Relaxed crystal structures

FeRh3Bi12 (R-3), relaxed in LDA:
{"group": "R-3", "cell": {"a": 13.439, "c": 8.221}, "sites": [["Fe", "3b", 0, 0, 0.5], ["Rh", "9d", 0.5, 0, 0.5], ["Bi", "18f", 0.1591, -0.0037, 0.3303], ["Bi", "18f", 0.0605, -0.2185, 0.1214]]}

TiRhBi3 (Cmmm), relaxed in r2SCAN+rVV10:
{"group": "Cmmm", "cell": {"a": 9.108, "b": 13.647, "c": 4.065}, "sites": [["Ti", "2a", 0, 0, 0], ["Ti", "2c", 0.5, 0, 0.5], ["Rh", "4g", 0.2844, 0, 0], ["Bi", "4i", 0, 0.3488, 0], ["Bi", "8q", 0.1767, 0.1252, 0.5]]}

VRhBi (F-43m), relaxed in r2SCAN+rVV10:
{"group": "F-43m", "cell": {"a": 6.188}, "sites": [["V", "4a", 0, 0, 0], ["Rh", "4c", 0.25, 0.25, 0.25], ["Bi", "4b", 0.5, 0.5, 0.5]]}

Ti8Rh7Bi8 (F-43m), relaxed in r2SCAN+rVV10:
{"group": "F-43m", "cell": {"a": 12.342}, "sites": [["Ti", "16e", 0.1291, 0.1291, 0.1291], ["Ti", "16e", 0.6293, 0.6293, 0.6293], ["Rh", "4b", 0.5, 0.5, 0.5], ["Rh", "24g", -0.0031, 0.25, 0.25], ["Bi", "16e", 0.8863, 0.8863, 0.8863], ["Bi", "16e", 0.3763, 0.3763, 0.3763]]}

Ti9Rh7Bi8 (F-43m), relaxed in r2SCAN+rVV10:
{"group": "F-43m", "cell": {"a": 12.504}, "sites": [["Ti", "4a", 0, 0, 0], ["Ti", "16e", 0.1292, 0.1292, 0.1292], ["Ti", "16e", 0.6253, 0.6253, 0.6253], ["Rh", "4b", 0.5, 0.5, 0.5], ["Rh", "24g", 0.0009, 0.25, 0.25], ["Bi", "16e", 0.8739, 0.8739, 0.8739], ["Bi", "16e", 0.3761, 0.3761, 0.3761]]}

V6Rh7Bi7 (P1), relaxed in r2SCAN+rVV10:
{"group": "P1", "cell": {"a": 7.49, "b": 7.523, "c": 7.53, "alpha": 99.16, "beta": 99.87, "gamma": 99.71}, "sites": [["V", "1a", 0, 0, 0], ["V", "1a", 0.1224, 0.5613, 0.2958], ["V", "1a", 0.2722, 0.1358, 0.5829], ["V", "1a", 0.5548, 0.2905, 0.1632], ["V", "1a", 0.7122, 0.8409, 0.4437], ["V", "1a", 0.8462, 0.4217, 0.7163], ["Rh", "1a", 0.0221, 0.8671, 0.3356], ["Rh", "1a", 0.1377, 0.4357, 0.5923], ["Rh", "1a", 0.3158, 0.0709, 0.9182], ["Rh", "1a", 0.4583, 0.5942, 0.2251], ["Rh", "1a", 0.5961, 0.1732, 0.4777], ["Rh", "1a", 0.7707, 0.7492, 0.7391], ["Rh", "1a", 0.8787, 0.3338, 0.0455], ["Bi", "1a", 0.1066, 0.7831, 0.6696], ["Bi", "1a", 0.2071, 0.3867, 0.9391], ["Bi", "1a", 0.3494, 0.9169, 0.2191], ["Bi", "1a", 0.4844, 0.4954, 0.5451], ["Bi", "1a", 0.6346, 0.0589, 0.8015], ["Bi", "1a", 0.7529, 0.6485, 0.0657], ["Bi", "1a", 0.9039, 0.1847, 0.3447]]}

V6Rh7Bi7 (R3), relaxed in LDA:
{"group": "R3", "cell": {"a": 11.313, "c": 10.499}, "sites": [["V", "9b", 0.1447, 0.4303, 0], ["V", "9b", 0.8681, 0.5768, -0.0058], ["Rh", "3a", 0, 0, 0.2749], ["Rh", "9b", 0.1362, 0.4202, 0.2476], ["Rh", "9b", 0.879, 0.596, 0.2345], ["Bi", "3a", 0, 0, 0.5195], ["Bi", "9b", 0.1497, 0.4392, 0.501], ["Bi", "9b", 0.8321, 0.5545, 0.4806]]}

RhBi (P63/mmc), relaxed in r2SCAN+rVV10:
{"group": "P6_3/mmc", "cell": {"a": 4.11, "c": 5.668}, "sites": [["Rh", "2a", 0, 0, 0], ["Bi", "2c", "1/3", "2/3", 0.25]]}

CoRhBi3 (Cmmm), relaxed in r2SCAN+rVV10:
{"group": "Cmmm", "cell": {"a": 9.185, "b": 13.41, "c": 3.858}, "sites": [["Co", "2a", 0, 0, 0], ["Co", "2c", 0.5, 0, 0.5], ["Rh", "4g", 0.2964, 0, 0], ["Bi", "4i", 0, 0.3473, 0], ["Bi", "8q", 0.1758, 0.1245, 0.5]]}

Co2RhBi3 (P63/mcm), relaxed in r2SCAN+rVV10:
{"group": "P6_3/mcm", "cell": {"a": 7.25, "c": 5.303}, "sites": [["Rh", "2b", 0, 0, 0], ["Co", "4d", "1/3", "2/3", 0], ["Bi", "6g", 0.3349, 0, 0.25]]}

CoRhBi3 (Cmmm), relaxed in LDA:
{"group": "Cmmm", "cell": {"a": 9.605, "b": 13.062, "c": 3.498}, "sites": [["Co", "2a", 0, 0, 0], ["Co", "2c", 0.5, 0, 0.5], ["Rh", "4g", 0.2935, 0, 0], ["Bi", "4i", 0, 0.3517, 0], ["Bi", "8q", 0.1625, 0.1254, 0.5]]}
